Relaxed surfaces of LaWN3 (R3c)

Miller indices refer to the conventional cell with roughly a = 5.7 Å, c = 13.9 Å. A slab's termination, or an adsorbate's site, needn't be the most stable one. Unless it was free, the lattice is the bulk crystal's, which may come from another functional.

A (12-32) slab (18 La, 54 N and 18 W atoms), relaxed in r2SCAN+rVV10 with the first 34 atoms held:
90
Lattice="7.9245 0 0 3.9873 8.8523 0 0 0 31.6011" pbc="T T F"
N 6.294 6.107 13.033
La 3.972 1.764 13.14
La 7.934 1.764 13.14
N 9.869 5.935 13.379
N 4.11 7.695 13.828
N 1.936 3.188 13.99
W 5.947 7.993 14.017
W 9.909 7.993 14.017
N 6.285 3.533 14.163
N 8.073 7.868 14.347
N 6.277 0.798 14.807
La 3.98 5.307 14.914
La 7.942 5.307 14.914
N 1.927 0.625 15.153
N 4.094 2.385 15.602
W 1.968 2.684 15.79
W 5.93 2.684 15.79
N 5.906 6.731 15.763
N 10.256 7.077 15.936
N 8.056 2.559 16.12
N 2.323 4.341 16.58
La 3.989 8.851 16.687
La 7.951 8.851 16.687
N 5.898 4.169 16.926
N 8.064 5.929 17.375
N 5.89 1.422 17.537
W 5.938 6.227 17.564
W 9.901 6.227 17.564
N 2.315 1.767 17.71
N 4.102 6.102 17.894
N 6.294 7.884 18.354
La 3.972 3.541 18.461
La 7.934 3.541 18.461
N 9.869 7.712 18.7
N 5.331 6.586 7.368
La 4.396 8.728 7.842
N 2.851 4.998 7.86
N 1.828 1.728 8.683
N 8.067 5.894 8.736
N 6.249 1.934 8.764
W 9.933 6.121 8.93
W 6.221 6.267 8.871
N 10.592 7.904 9.231
La 3.926 3.377 9.278
La 7.954 3.367 9.64
N 5.916 7.855 9.723
W 5.96 0.885 10.237
N 5.668 4.967 10.197
N 4.124 0.67 10.256
W 2.049 0.999 10.37
N 10.306 5.349 10.575
N 8.091 0.874 10.757
N 2.429 2.63 11.258
La 4.061 7.161 11.432
N 5.958 2.449 11.524
La 7.971 7.146 11.523
N 8.083 4.242 11.945
N 9.906 8.446 12.165
W 1.977 4.391 12.335
W 5.905 4.362 12.254
N 6.304 8.83 12.36
N 4.105 4.394 12.558
N 8.036 0.567 19.101
N 9.841 4.962 19.28
W 1.934 0.89 19.37
W 5.974 0.951 19.402
N 6.272 5.369 19.486
N 4.111 0.785 19.729
La 7.947 6.923 20.107
N 6.266 2.589 20.164
La 4.038 6.949 20.203
N 1.809 2.432 20.408
N 4.117 4.175 20.869
N 5.887 8.505 21.059
W 9.783 4.297 21.216
W 5.884 4.38 21.445
N 7.976 4.418 21.406
N 6.539 0.125 21.562
N 10.231 6.13 21.884
La 3.983 1.819 22.031
La 8.034 1.858 22.432
N 5.509 6.056 22.485
N 5.83 3.168 22.842
W 9.86 7.713 22.787
W 6.148 7.882 22.768
N 2.349 3.444 22.878
N 8.012 8.065 22.948
N 1.37 0.255 23.764
La 3.656 5.198 23.823
N 10.756 7.358 24.287
